Relaxed point defects in LiP3H2 (Cc)

Each is one defect in a periodic cell, named by the atoms that it adds and removes. Nearby atoms may have rearranged, and its site needn't be the most stable one. Unless it was free, the lattice is the bulk crystal's, which may come from another functional.

Li in place of one P atom (H20Li11P29, charge +2), loosely relaxed in r2SCAN:
60
Lattice="-5.2777 7.9238 0.1705 7.6656 0 6.9172 8.1676 2.6413 -7.4287" pbc="T T T"
H 6.828 5.731 -6.591
P 3.538 10.314 -6.318
H 5.737 3.326 -5.62
P 7.686 6.255 -5.585
H 5.901 8.381 -5.592
P 2.283 9.118 -5.04
Li 9.055 4.269 -4.841
P 5.696 2.294 -4.645
P 6.109 7.419 -4.557
Li 3.596 6.762 -4.515
H 5.35 4.656 -3.38
P 7.368 8.587 -3.202
H 4.872 10.027 -3.075
H -0.103 7.324 -2.953
P 6.168 3.597 -2.896
P 2.137 5.491 -2.922
H 4.621 7.148 -2.065
P 5.85 9.668 -2.106
H 9.829 4.703 -1.998
H 4.688 1.49 -1.911
P 0.762 6.845 -1.934
P 4.689 2.817 -1.403
Li 12.611 3.754 -1.325
Li 2.089 3.666 -1.089
P 9.948 5.813 -1.11
Li 8.061 7.472 -1.111
P 4.576 8.173 -1.08
P -0.676 5.667 -0.745
Li -3.174 6.424 -0.661
Li 2.108 8.556 -0.581
Li 7.068 4.983 0.065
H 9.154 3.197 0.211
P 6.112 2.531 0.268
P 11.307 5.058 0.426
P 5.999 7.412 0.408
H 4.019 0.666 0.488
H 3.779 5.647 0.587
P 0.785 4.979 0.731
H 9.201 8.27 1
P 9.979 3.58 1.305
P 4.892 1.178 1.483
H 8.378 5.818 1.576
P 4.696 6.104 1.569
H 3.325 3.453 1.839
H 3.246 8.435 1.76
Li 5.721 9.263 2.336
P 8.454 4.688 2.472
Li 0.706 6.899 2.496
P 3.345 2.275 2.642
Li 5.941 4.091 2.595
P 3.245 7.347 2.695
H 7.514 1.887 3.992
H 2.452 4.74 4.13
P 4.643 2.907 4.294
P 4.552 8.132 4.258
P 8.404 1.551 5.046
P 3.296 4.348 5.203
H 6.894 4.528 5.315
H 1.711 7.075 5.604
P 6.955 0.337 6.225

Li in place of one P atom (H20Li11P29, charge -2), loosely relaxed in r2SCAN:
60
Lattice="-5.2777 7.9238 0.1705 7.6656 0 6.9172 8.1676 2.6413 -7.4287" pbc="T T T"
H 6.845 5.718 -6.7
P 3.977 10.303 -6.17
H 6.125 3.181 -5.491
H 5.868 8.435 -5.529
P 2.518 8.899 -5.521
Li 8.916 4.145 -4.692
Li 3.585 6.736 -4.679
P 6.188 2.072 -4.592
P 6.129 7.35 -4.623
H 4.865 9.682 -3.338
H 5.122 4.649 -3.088
P 7.354 8.318 -3.089
P 7.423 2.95 -3.005
H -0.085 7.338 -3.014
P 2.182 5.579 -2.927
P 5.75 9.52 -2.236
H 9.844 4.746 -2.074
P 5.996 4.257 -2.038
P 0.792 6.95 -1.967
H 4.447 7.076 -1.866
H 4.544 1.891 -1.813
H 13.834 2.65 -1.698
Li 12.404 3.64 -1.526
Li 1.955 3.654 -1.176
Li 7.341 6.483 -1.249
P 9.886 5.803 -1.112
P 4.454 8.216 -1.007
Li 2.013 9.022 -0.987
P 4.543 3.002 -0.916
P -0.632 5.743 -0.79
Li -3.154 6.644 -0.727
P 11.286 4.95 0.343
H 9.291 8.633 0.316
H 9.097 3.125 0.362
P 5.941 7.62 0.482
P 5.986 2.333 0.609
H 3.888 5.636 0.585
P 0.811 4.975 0.655
H -1.291 8.164 1.174
P 9.978 3.58 1.377
H 8.509 5.912 1.526
P 4.766 6.148 1.575
P -0.454 3.605 1.726
H 3.221 3.318 1.799
H 3.088 8.306 1.844
P 4.806 1.021 1.86
Li 11.296 1.43 2.214
Li 6.018 4.118 2.501
P 8.49 4.826 2.453
P 3.232 2.277 2.775
P 3.299 7.272 2.808
H 8.084 2.309 3.305
Li 0.831 7.709 4.043
H 2.321 4.865 4.224
P 4.682 8.243 4.165
P 4.561 3.084 4.308
P 8.403 1.754 4.582
H 6.921 4.653 5.206
P 3.18 4.459 5.278
Li 7.197 0.627 6.371

Li in place of one P atom (H20Li11P29, charge -1, atomic moments summing to 0.5 μB), loosely relaxed in r2SCAN:
60
Lattice="-5.2777 7.9238 0.1705 7.6656 0 6.9172 8.1676 2.6413 -7.4287" pbc="T T T"
P 3.975 10.302 -6.147
P 2.448 8.947 -5.561
H 5.905 8.409 -5.536
H 6.096 3.26 -5.447
Li 3.549 6.728 -4.771
Li 8.926 4.175 -4.666
P 6.087 7.281 -4.668
P 6.166 2.128 -4.579
H 4.89 9.654 -3.335
H 5.156 4.672 -3.052
P 7.306 8.157 -3.078
P 7.453 2.951 -3
H -0.114 7.337 -3.014
P 2.202 5.639 -2.937
P 5.78 9.465 -2.242
H 13.984 2.733 -2.058
H 9.814 4.738 -2.113
P 6.041 4.264 -2.019
P 0.78 6.974 -1.972
H 4.599 1.893 -1.766
H 4.408 7.069 -1.778
H -0.7 4.636 -1.686
Li 12.485 3.624 -1.648
Li 7.324 6.42 -1.174
P 9.868 5.762 -1.116
Li 2.147 3.871 -1.049
P 4.444 8.245 -0.972
Li 2.003 9.045 -0.983
P 4.599 3.017 -0.886
P -0.626 5.747 -0.789
Li -3.143 6.509 -0.649
P 11.302 4.893 0.297
H 9.234 8.731 0.253
H 9.093 3.074 0.406
P 5.924 7.642 0.532
H 3.828 5.704 0.593
P 6.021 2.353 0.652
H -1.261 3.065 0.653
P 0.8 5.052 0.709
H -1.326 8.256 1.078
P 9.998 3.559 1.387
H 8.466 5.856 1.541
P 4.705 6.197 1.594
P -0.446 3.592 1.694
P 4.773 1.029 1.832
H 3.214 3.333 1.773
H 3.087 8.439 1.831
Li 11.308 1.466 2.246
Li 5.994 4.165 2.512
P 8.511 4.788 2.487
P 3.204 7.355 2.749
P 3.222 2.302 2.762
H 7.893 2.105 3.624
Li 0.68 7.385 3.759
H 2.272 4.864 4.237
P 4.614 8.171 4.203
P 4.555 3.121 4.289
P 8.725 1.891 4.758
P 3.142 4.445 5.277
Li 7.253 0.482 6.299

Li in place of one H atom (H19Li11P30, charge +2), relaxed in r2SCAN:
60
Lattice="-5.2777 7.9238 0.1705 7.6656 0 6.9172 8.1676 2.6413 -7.4287" pbc="T T T"
H 6.422 5.809 -6.708
P 3.636 10.332 -6.453
P 7.34 6.158 -5.684
H 5.976 3.207 -5.49
H 5.975 8.529 -5.533
P 2.329 8.895 -5.465
Li 8.901 4.208 -4.769
P 5.991 7.483 -4.56
P 6.087 2.144 -4.542
Li 3.483 6.802 -4.515
H 5.238 10.021 -3.172
P 7.469 3.006 -3.08
H 5.15 4.691 -3.114
P 7.455 8.203 -3.11
P 2.075 5.555 -2.776
H -0.163 7.417 -2.808
P 6.072 4.344 -2.089
P 6.134 9.647 -2.136
H 9.9 4.623 -1.977
H 4.683 1.92 -1.801
P 0.758 7 -1.812
H 4.689 7.287 -1.826
Li 12.614 3.798 -1.236
Li 7.35 6.441 -1.171
P 9.858 5.742 -1.092
Li 2.271 3.693 -0.998
P 4.706 8.432 -0.971
Li 2.236 9.173 -1.025
P 4.701 3.056 -0.935
P -0.72 6.005 -0.536
H 9.052 3.188 0.425
H 3.846 5.965 0.414
H 9.16 8.449 0.394
P 11.216 5.055 0.493
P 6.126 2.378 0.583
P 0.539 4.827 0.607
P 6.078 7.738 0.588
H 3.917 0.567 0.668
P 9.912 3.628 1.465
P 4.706 6.323 1.487
P 4.817 1.036 1.667
H 8.194 5.896 1.731
H 3.374 3.372 1.835
H 3.165 8.618 1.784
Li 11.23 1.547 2.337
Li 5.755 4.194 2.326
P 8.377 4.774 2.593
P 3.216 7.477 2.64
P 3.351 2.281 2.758
Li 0.74 6.945 2.854
H 7.533 1.924 3.932
H 2.329 4.705 4.152
P 4.563 8.204 4.219
P 4.635 3.055 4.368
Li 7.204 3.951 4.727
P 8.418 1.61 5.01
P 3.143 4.375 5.266
H 1.658 7.233 5.504
Li 4.357 6.451 6.113
P 6.977 0.441 6.21

Li in place of one H atom (H19Li11P30, charge +1, atomic moments summing to 0.5 μB), loosely relaxed in r2SCAN:
60
Lattice="-5.2777 7.9238 0.1705 7.6656 0 6.9172 8.1676 2.6413 -7.4287" pbc="T T T"
H 6.604 5.829 -6.709
P 3.66 10.334 -6.45
P 7.495 6.227 -5.677
H 6.029 3.232 -5.48
H 5.974 8.522 -5.481
P 2.366 8.907 -5.441
Li 8.872 4.206 -4.751
P 6.113 2.164 -4.537
Li 3.536 6.784 -4.531
P 6.051 7.45 -4.54
H 5.154 4.713 -3.124
P 7.47 8.241 -3.071
H 5.248 10.061 -3.148
P 7.458 3.018 -3.039
H -0.057 7.453 -2.863
P 2.114 5.567 -2.823
P 6.043 4.355 -2.076
P 6.125 9.657 -2.107
H 9.884 4.634 -1.986
H 4.648 1.945 -1.846
P 0.821 7.019 -1.835
H 4.636 7.33 -1.826
Li 12.629 3.798 -1.235
Li 7.343 6.462 -1.177
P 9.85 5.742 -1.088
P 4.637 3.06 -0.958
Li 2.183 3.756 -0.987
P 4.666 8.464 -0.957
Li 2.171 9.138 -1.017
P -0.668 5.946 -0.631
H 9.052 3.158 0.43
H 3.829 5.952 0.431
H 9.194 8.44 0.428
P 11.208 5.034 0.484
P 6.062 2.389 0.565
P 6.048 7.735 0.58
H 3.886 0.534 0.681
P 0.643 4.99 0.703
P 9.914 3.602 1.466
P 4.69 6.318 1.499
P 4.79 1.021 1.663
H 8.16 5.827 1.726
H 3.138 8.589 1.784
H 3.277 3.338 1.853
Li 11.246 1.539 2.336
Li 5.726 4.176 2.299
P 8.382 4.735 2.616
Li 0.707 6.826 2.698
P 3.198 7.462 2.658
P 3.303 2.239 2.765
H 7.518 1.908 3.927
H 2.306 4.719 4.168
P 4.559 8.215 4.21
P 4.595 3.042 4.348
Li 7.04 3.94 4.722
P 8.415 1.624 5.003
P 3.136 4.379 5.267
H 1.686 7.205 5.525
Li 4.441 6.452 6.117
P 6.998 0.426 6.206

P in place of one Li atom (H20Li9P31, charge +4), loosely relaxed in r2SCAN:
60
Lattice="-5.2777 7.9238 0.1705 7.6656 0 6.9172 8.1676 2.6413 -7.4287" pbc="T T T"
P 3.533 10.207 -6.628
H 6.206 3.603 -5.405
P 2.178 9.031 -5.437
H 6.137 8.447 -5.068
Li 8.846 4.077 -4.999
P 6.111 2.501 -4.503
Li 3.374 6.995 -4.469
P 6.059 7.148 -4.497
H 5.391 9.666 -3.241
P 7.589 3.122 -2.981
H 5.306 5.076 -2.992
H -0.046 7.288 -2.954
P 2.225 5.57 -2.769
P 7.393 7.78 -2.827
P 6.166 4.45 -2.05
P 6.066 9.414 -2.016
H 9.551 4.524 -1.949
P 0.804 6.965 -1.863
H 4.294 7.195 -1.943
H 4.717 2.368 -1.726
H -0.611 4.595 -1.581
Li 12.622 3.825 -1.285
P 9.901 5.705 -1.236
P 7.216 6.24 -1.163
Li 1.992 3.761 -0.95
P 4.487 8.27 -1.018
Li 1.934 9.129 -1.007
P 4.752 3.379 -0.709
P -0.643 5.735 -0.721
H 8.978 3.259 0.379
P 5.949 7.379 0.353
P 11.011 5.276 0.485
H -1.225 8.482 0.482
H -1.411 3.195 0.629
H 8.832 8.597 0.585
P 6.171 2.462 0.703
H 3.731 5.659 0.673
P 0.749 5.035 0.829
P 9.87 3.656 1.408
P 4.776 0.977 1.461
H 3.12 3.228 1.628
P 4.725 6.034 1.614
P -0.528 3.529 1.691
H 3.506 8.55 1.69
H 8.363 5.954 1.788
P 3.126 2.066 2.455
Li 0.934 6.891 2.527
Li 11.287 1.864 2.674
Li 6.052 4.045 2.707
P 8.477 4.829 2.66
P 3.463 7.511 2.666
H 7.642 1.993 3.83
H 2.124 4.587 3.916
P 4.311 2.783 4.14
P 4.694 8.27 4.297
P 3.077 4.338 4.941
P 8.438 1.667 4.964
H 1.619 7.251 5.275
P 6.94 0.424 6.023
Li 4.525 6.406 6.084

P in place of one Li atom (H20Li9P31, charge -2), loosely relaxed in r2SCAN:
60
Lattice="-5.2777 7.9238 0.1705 7.6656 0 6.9172 8.1676 2.6413 -7.4287" pbc="T T T"
P 3.612 10.332 -6.394
H 5.641 7.943 -5.913
H 5.757 3.053 -5.457
P 2.285 8.868 -5.488
P 5.959 7.203 -4.73
Li 8.946 4.065 -4.554
Li 3.438 6.7 -4.584
P 5.965 1.99 -4.528
H 4.208 9.23 -3.895
P 6.915 8.866 -3.644
H 4.942 4.631 -3.168
P 7.23 2.985 -3.038
H -0.166 7.31 -2.917
P 5.067 9.798 -2.896
P 2.102 5.552 -2.845
P 5.841 4.359 -2.1
P 0.733 6.932 -1.886
P 7.761 7.836 -1.927
H 4.406 1.928 -1.755
H 9.672 4.757 -1.669
H 4.814 7.285 -1.612
H -0.727 4.583 -1.522
Li 12.533 3.513 -1.135
P 4.657 8.602 -1.098
Li 2.051 9.116 -1.016
P 4.479 3.084 -0.921
Li 2.07 3.853 -0.884
P 9.941 5.845 -0.78
P -0.697 5.744 -0.69
P 6.702 8.982 -0.418
H 9.138 8.476 0.326
H 9.198 3.117 0.425
P 5.99 2.462 0.526
P 11.387 4.892 0.58
H 4.697 6.209 0.745
H -1.097 2.933 0.824
P 0.756 5.112 0.832
H -1.298 8.354 0.865
P 10.046 3.463 1.511
P 4.843 1.034 1.648
H 8.332 5.642 1.608
H 3.335 3.318 1.933
P -0.397 3.592 1.873
H 3.363 8.502 1.887
P 5.129 6.344 2.092
Li 5.978 8.784 2.17
Li 5.843 4.025 2.63
P 8.457 4.608 2.579
Li 0.846 6.927 2.659
P 3.269 2.154 2.76
P 3.365 7.421 2.833
H 7.58 2.169 4.145
P 4.576 2.729 4.413
H 2.431 4.644 4.362
P 4.569 8.341 4.416
P 8.44 1.757 5.195
P 3.3 4.216 5.397
H 1.549 7.374 5.606
Li 4.444 6.466 6.173
P 6.963 0.569 6.321

P in place of one Li atom (H20Li9P31, charge -1, atomic moments summing to 0.5 μB), relaxed in r2SCAN:
60
Lattice="-5.2777 7.9238 0.1705 7.6656 0 6.9172 8.1676 2.6413 -7.4287" pbc="T T T"
P 3.649 10.302 -6.366
H 5.627 7.881 -5.816
H 5.812 3.072 -5.468
P 2.297 8.856 -5.465
P 5.975 7.09 -4.677
Li 8.967 4.071 -4.559
Li 3.403 6.635 -4.625
P 5.983 2.009 -4.529
H 4.232 9.208 -3.901
P 6.905 8.812 -3.65
H 4.919 4.538 -3.218
P 7.257 2.986 -3.035
H -0.189 7.271 -2.913
P 5.086 9.789 -2.919
P 2.105 5.543 -2.83
P 5.833 4.366 -2.143
P 0.713 6.91 -1.879
H 9.673 4.717 -1.772
H 4.76 7.232 -1.775
P 7.861 8.14 -1.834
H 4.448 1.942 -1.75
H -0.711 4.538 -1.501
Li 12.616 3.489 -1.181
P 4.579 8.524 -1.211
Li 1.981 9.095 -1.017
P 4.508 3.102 -0.917
Li 2.112 3.874 -0.857
P 9.923 5.777 -0.844
P -0.699 5.704 -0.677
P 6.546 8.838 -0.313
H 9.167 8.446 0.35
P 6.013 2.494 0.546
H 9.116 3.073 0.453
P 11.347 4.816 0.525
H 4.503 6.252 0.696
H -1.086 2.916 0.813
P 0.761 5.1 0.849
H -1.328 8.43 0.825
P 9.991 3.433 1.512
P 4.819 1.067 1.628
H 8.352 5.653 1.618
H 3.306 3.356 1.946
P -0.365 3.548 1.863
P 5.083 6.473 1.975
H 3.272 8.634 2.035
Li 5.919 8.955 2.342
Li 5.829 4.133 2.602
P 8.448 4.619 2.595
Li 0.843 6.957 2.593
P 3.274 2.187 2.767
P 3.348 7.473 2.875
H 7.657 2.164 4.175
P 4.609 2.769 4.394
H 2.454 4.647 4.353
P 4.609 8.309 4.465
P 8.523 1.779 5.231
P 3.299 4.202 5.402
H 1.719 7.404 5.556
Li 4.464 6.428 6.202
P 7.048 0.554 6.32

P in place of one H atom (H19Li10P31, charge +2), loosely relaxed in r2SCAN:
60
Lattice="-5.2777 7.9238 0.1705 7.6656 0 6.9172 8.1676 2.6413 -7.4287" pbc="T T T"
H 6.775 5.824 -6.618
P 3.731 10.35 -6.481
P 7.615 6.279 -5.566
H 6.187 3.31 -5.467
P 2.421 8.92 -5.493
H 6.021 8.538 -5.409
Li 8.894 4.188 -4.726
P 6.232 2.206 -4.561
Li 3.584 6.815 -4.533
P 6.08 7.452 -4.477
H 5.276 4.692 -3.197
H -0.118 7.053 -3.085
H 5.146 10.05 -3.053
P 7.548 2.964 -3.001
P 7.402 8.277 -2.937
P 2.264 5.511 -2.719
P 6.124 4.348 -2.111
H 9.837 4.666 -1.973
P 0.723 6.865 -1.956
P 6.004 9.644 -1.997
H 4.672 1.972 -1.88
H 4.524 7.288 -1.794
H -0.663 4.472 -1.536
Li 12.659 3.809 -1.307
P 9.795 5.804 -1.113
Li 7.297 6.443 -1.13
P 4.677 3.101 -1.004
Li 2.025 9.071 -1.036
P 4.534 8.404 -0.902
Li 2.289 3.847 -0.68
P -0.66 5.653 -0.738
Li -3.16 6.076 -0.375
H 9.319 3.109 0.418
P 11.301 5.209 0.369
H 9.228 8.479 0.384
H 3.832 0.691 0.534
P 6.058 2.446 0.564
H 3.797 5.767 0.569
P 5.932 7.646 0.613
P 0.733 5.071 0.85
P 10.32 3.577 1.312
H 2.648 8.2 1.419
P 4.705 1.068 1.588
P 4.616 6.273 1.617
H 3.172 3.382 1.858
Li 11.555 1.515 2.144
H 7.849 5.1 2.148
Li 5.493 4.102 2.384
P 2.918 7.38 2.556
P 3.217 2.246 2.731
Li 0.399 6.836 2.697
P 8.84 4.321 2.803
P 9.41 1.042 3.336
P 7.702 2.46 3.346
H 2.281 4.828 4.122
P 4.514 3.011 4.327
P 8.585 1.789 5.233
P 3.092 4.398 5.204
H 1.908 7.332 5.353
P 7.089 0.453 6.15

P in place of one H atom (H19Li10P31, charge -2), loosely relaxed in r2SCAN:
60
Lattice="-5.2777 7.9238 0.1705 7.6656 0 6.9172 8.1676 2.6413 -7.4287" pbc="T T T"
P 3.581 10.079 -6.607
H 6.009 3.174 -5.512
H 6.082 8.554 -5.475
P 2.264 8.8 -5.484
Li 8.705 4.045 -4.961
P 6.066 2.116 -4.554
Li 3.624 6.787 -4.574
P 6.135 7.476 -4.542
P 7.436 2.941 -3.065
H 5.226 4.756 -3.143
P 7.415 8.33 -2.975
H 5.186 10.138 -2.991
P 2.254 5.519 -2.874
H 0.135 7.427 -2.791
P 6.087 4.348 -2.091
P 6.068 9.7 -1.968
H 9.76 4.479 -1.907
H 4.486 2.104 -1.753
P 1.033 6.975 -1.789
H 4.547 7.381 -1.797
Li 12.795 4.084 -1.398
P 9.787 5.687 -1.154
Li 7.328 6.463 -1.184
Li 1.331 3.955 -1.07
P 4.603 3.237 -0.89
P 4.601 8.46 -0.864
Li 2.108 9.148 -0.931
P -0.503 6.024 -0.503
P 11.306 5.155 0.349
H 9.241 3.195 0.351
H -1.159 3.625 0.454
H 9.015 8.276 0.484
P 6.029 2.487 0.62
H 3.941 5.702 0.633
P 6.02 7.669 0.605
H -1.123 8.234 0.624
P 0.933 5.218 1.063
P 10.081 3.684 1.388
P 4.785 0.98 1.544
H 2.848 2.985 1.5
H 8.502 5.923 1.586
P 4.802 6.202 1.643
P -0.426 3.718 1.81
H 3.201 8.45 1.881
Li 11.213 1.496 2.354
P 3.013 1.931 2.451
P 8.532 4.819 2.492
P 3.307 7.352 2.791
Li 6.036 4.225 2.868
Li 0.748 6.919 2.86
H 7.712 1.932 3.926
H 1.867 4.41 3.91
P 4.264 2.895 3.97
P 4.678 8.132 4.294
P 2.872 4.254 4.907
P 8.533 1.584 5.027
H 1.654 7.218 5.31
P 6.378 4.318 5.479
Li 4.573 6.079 5.94
P 7.003 0.369 6.076

P in place of one H atom (H19Li10P31, charge +1, atomic moments summing to 0.5 μB), loosely relaxed in r2SCAN:
60
Lattice="-5.2777 7.9238 0.1705 7.6656 0 6.9172 8.1676 2.6413 -7.4287" pbc="T T T"
H 6.747 5.836 -6.634
P 3.718 10.416 -6.536
P 7.589 6.299 -5.589
P 2.44 8.937 -5.589
H 6.104 3.254 -5.479
H 5.986 8.563 -5.441
Li 8.844 4.186 -4.76
P 6.203 2.127 -4.608
Li 3.549 6.813 -4.568
P 6.059 7.485 -4.509
H 5.238 4.636 -3.258
H -0.136 7.119 -3.085
P 7.511 2.919 -3.049
P 7.433 8.293 -3
H 5.181 10.082 -3.022
P 2.219 5.487 -2.794
P 6.086 4.308 -2.168
P 0.721 6.851 -1.987
P 6.062 9.644 -1.998
H 4.65 1.933 -1.852
H 9.811 4.585 -1.931
H 4.552 7.312 -1.82
H -0.734 4.524 -1.534
Li 12.677 3.79 -1.232
Li 7.264 6.411 -1.208
P 9.749 5.711 -1.057
P 4.639 3.093 -1.022
Li 2.045 9.068 -0.999
P 4.606 8.398 -0.892
Li 2.209 3.831 -0.772
P -0.699 5.71 -0.74
H 9.252 8.503 0.281
H 9.351 2.983 0.437
P 11.26 5.116 0.43
H 3.886 0.683 0.559
P 6.034 2.528 0.572
H 3.75 5.829 0.584
P 5.995 7.585 0.596
P 0.706 5.082 0.823
P 10.311 3.446 1.376
P 4.75 1.093 1.605
P 4.617 6.275 1.617
H 3.165 8.575 1.642
H 3.15 3.381 1.875
H 7.893 5.014 1.966
Li 5.518 4.146 2.491
Li 6.184 9.284 2.481
P 3.161 7.57 2.647
P 3.203 2.231 2.725
Li 0.636 6.887 2.698
P 8.762 4.237 2.783
P 7.44 2.623 3.41
H 2.12 4.678 4.138
P 4.575 8.326 4.153
P 4.409 2.977 4.391
P 8.624 1.839 5.079
P 2.968 4.381 5.237
H 1.771 7.462 5.385
Li 4.456 6.492 6.044
P 7.087 0.625 6.14

P in place of one H atom (H19Li10P31, charge -1, atomic moments summing to 0.5 μB), relaxed in r2SCAN:
60
Lattice="-5.2777 7.9238 0.1705 7.6656 0 6.9172 8.1676 2.6413 -7.4287" pbc="T T T"
P 3.584 10.132 -6.626
H 6.019 3.209 -5.491
H 6.142 8.526 -5.484
P 2.28 8.833 -5.5
Li 8.744 4.007 -4.928
P 6.08 2.132 -4.555
Li 3.642 6.816 -4.615
P 6.181 7.447 -4.553
H 5.222 4.756 -3.165
P 7.447 2.95 -3.052
P 7.453 8.287 -2.979
H 5.179 10.032 -3.024
P 2.258 5.585 -2.889
H 0.08 7.435 -2.782
P 6.077 4.352 -2.107
P 6.061 9.626 -1.99
H 9.75 4.487 -1.894
H 4.578 2.037 -1.816
P 1.034 7.024 -1.813
H 4.57 7.274 -1.759
Li 12.658 3.867 -1.333
P 9.8 5.701 -1.149
Li 7.34 6.453 -1.147
P 4.602 3.172 -0.952
Li 2 3.882 -0.955
P 4.613 8.388 -0.867
Li 2.142 9.169 -0.919
P -0.399 5.909 -0.557
H 9.209 3.197 0.377
P 11.298 5.136 0.36
H -1.21 8.313 0.528
H 9.029 8.305 0.472
P 5.999 2.493 0.605
H -1.174 3.484 0.575
P 6.028 7.662 0.642
H 3.866 5.799 0.667
P 0.978 5.133 1.021
P 10.064 3.679 1.401
P 4.751 0.946 1.471
H 2.934 3.045 1.605
H 8.356 5.855 1.668
P 4.733 6.263 1.69
P -0.402 3.659 1.802
H 3.176 8.554 1.822
Li 11.223 1.541 2.336
P 3.036 1.911 2.468
P 8.515 4.756 2.567
Li 5.931 4.187 2.785
Li 0.726 6.898 2.806
P 3.24 7.49 2.774
H 1.995 4.334 3.863
H 7.578 2.083 3.99
P 4.31 2.711 4.042
P 4.593 8.311 4.284
P 2.957 4.184 4.902
P 8.431 1.726 5.064
H 1.633 7.328 5.294
P 6.189 4.466 5.388
Li 4.445 6.245 5.863
P 6.958 0.436 6.108

H in place of one Li atom (H21Li9P30, charge -2), loosely relaxed in r2SCAN:
60
Lattice="-5.2777 7.9238 0.1705 7.6656 0 6.9172 8.1676 2.6413 -7.4287" pbc="T T T"
P 3.644 10.359 -6.525
H 5.974 3.057 -5.564
P 2.435 8.859 -5.524
Li 8.77 4.171 -4.751
P 6.121 2.009 -4.601
Li 3.707 6.758 -4.587
P 6.146 7.565 -4.6
H 6.003 5.119 -4.134
P 7.348 2.994 -3.088
H 5.3 9.941 -3.064
H -0.082 7.406 -3.016
P 5.636 4.388 -2.915
P 7.456 8.058 -2.931
P 2.195 5.662 -2.841
H 6.164 5.374 -2.063
P 6.14 9.505 -2.004
H 9.635 4.831 -1.852
P 0.789 7.061 -1.948
H -0.695 4.725 -1.673
H 4.48 7.279 -1.723
H 4.512 1.994 -1.561
Li 12.603 3.759 -1.329
Li 1.906 9.261 -0.978
Li 2.208 3.812 -0.91
P 9.839 5.912 -0.942
P -0.655 5.848 -0.793
P 4.586 8.402 -0.85
P 4.594 3.1 -0.658
H 9.11 3.198 0.437
P 11.317 5.008 0.422
H 9.288 8.328 0.357
P 6.026 7.614 0.618
H -1.37 3.231 0.702
P 0.769 5.125 0.7
H 3.913 5.675 0.7
P 5.937 2.263 0.796
H -1.408 8.264 0.996
P 10.006 3.624 1.453
H 8.395 5.868 1.641
P -0.519 3.721 1.73
P 4.749 6.255 1.689
H 3.131 2.991 1.751
H 2.973 8.391 1.817
P 4.702 0.801 1.876
H -1.894 6.107 2.027
Li 11.243 1.495 2.32
Li 5.968 4.094 2.547
P 8.504 4.803 2.584
P 3.148 2.037 2.831
Li 0.646 6.659 2.82
P 3.142 7.351 2.78
H 7.514 2.109 3.982
P 4.509 8.29 4.214
P 4.51 2.96 4.274
H 2.309 4.799 4.268
P 8.403 1.724 5.02
P 3.184 4.346 5.288
H 1.661 7.291 5.434
Li 4.497 6.504 6.089
P 6.964 0.481 6.157

H in place of one Li atom (H21Li9P30, charge -1, atomic moments summing to 0.4 μB), loosely relaxed in r2SCAN:
60
Lattice="-5.2777 7.9238 0.1705 7.6656 0 6.9172 8.1676 2.6413 -7.4287" pbc="T T T"
P 3.634 10.355 -6.505
H 5.998 3.14 -5.476
H 6.117 8.621 -5.482
P 2.408 8.869 -5.512
Li 8.795 4.166 -4.744
P 6.118 2.04 -4.571
Li 3.662 6.774 -4.576
P 6.116 7.515 -4.57
H 5.721 5.129 -3.733
H 5.21 9.961 -3.051
P 7.41 2.918 -3.037
H -0.047 7.422 -2.957
P 7.476 8.182 -3.002
P 2.184 5.618 -2.874
P 5.778 4.261 -2.543
P 6.101 9.541 -2.026
P 0.821 7.008 -1.912
H 9.701 4.828 -1.846
H 4.524 7.257 -1.801
H 4.428 1.975 -1.702
H -0.687 4.682 -1.65
H 6.336 5.235 -1.677
Li 12.608 3.755 -1.329
Li 2.05 3.829 -0.976
P 9.905 5.932 -0.961
P 4.624 8.345 -0.88
Li 2.076 9.116 -0.935
P 4.488 3.095 -0.823
P -0.651 5.81 -0.775
H 9.179 3.198 0.378
P 11.351 5.032 0.437
H 9.245 8.358 0.372
P 5.94 2.382 0.629
P 6.027 7.529 0.588
H -1.402 3.213 0.718
H 3.83 5.699 0.686
P 0.743 5.088 0.753
H -1.439 8.378 0.841
P 10.042 3.623 1.423
H 8.405 5.856 1.593
P 4.701 0.931 1.69
P 4.702 6.231 1.673
H 3.094 3.158 1.831
P -0.553 3.669 1.76
H 3.057 8.468 1.792
Li 11.223 1.442 2.262
Li 5.955 4.126 2.519
P 8.503 4.784 2.527
Li 0.642 6.774 2.73
P 3.157 7.412 2.747
P 3.175 2.1 2.789
H 7.515 2.094 3.975
H 2.376 4.789 4.222
P 4.513 8.288 4.219
P 4.555 2.935 4.266
P 8.402 1.724 5.02
P 3.244 4.358 5.259
H 1.694 7.276 5.437
Li 4.501 6.496 6.097
P 6.973 0.47 6.155

H in place of one Li atom (H21Li9P30, charge +1, atomic moments summing to 0.5 μB), loosely relaxed in r2SCAN:
60
Lattice="-5.2777 7.9238 0.1705 7.6656 0 6.9172 8.1676 2.6413 -7.4287" pbc="T T T"
P 3.614 10.308 -6.504
H 6.041 8.504 -5.534
H 6.063 3.324 -5.401
P 2.321 8.932 -5.441
Li 8.812 4.138 -4.738
Li 3.591 6.82 -4.595
P 6.123 7.393 -4.633
P 6.125 2.224 -4.492
H 5.195 9.906 -3.181
H 5.217 4.719 -3.054
P 7.487 8.181 -3.118
H -0.083 7.343 -2.989
P 7.456 3.003 -2.943
P 2.167 5.556 -2.948
P 6.092 9.547 -2.14
P 6.05 4.359 -1.958
P 0.807 6.936 -1.962
H 4.582 1.937 -1.893
H 9.574 4.847 -1.904
H -0.676 4.585 -1.651
H 4.856 7.03 -1.736
Li 12.647 3.807 -1.398
P 9.896 5.966 -1.075
P 4.65 8.261 -1.059
P 4.577 3.033 -0.977
Li 2.082 3.754 -1.043
Li 2.067 9.026 -1.034
P -0.628 5.726 -0.792
H 6.92 7.067 0.101
H 9.137 3.204 0.262
P 11.273 5.077 0.364
H 3.834 5.857 0.498
H 9.114 8.443 0.47
P 5.962 2.29 0.554
H -1.372 3.159 0.644
P 0.786 5.012 0.722
P 5.873 7.824 0.71
H -1.497 8.363 0.736
P 9.979 3.626 1.325
H 8.439 5.89 1.509
P 4.651 0.905 1.584
P 4.677 6.188 1.59
H 3.064 3.16 1.738
P -0.517 3.578 1.698
H 3.17 8.505 1.759
Li 5.99 4.049 2.434
P 8.467 4.801 2.43
Li 11.265 1.693 2.478
Li 0.719 6.797 2.572
P 3.149 2.098 2.689
P 3.229 7.433 2.702
H 7.546 2.011 3.923
H 2.365 4.791 4.098
P 4.543 2.924 4.162
P 4.568 8.246 4.223
P 8.415 1.671 4.994
P 3.24 4.365 5.13
H 1.692 7.221 5.423
P 6.984 0.423 6.131
Li 4.507 6.425 6.109
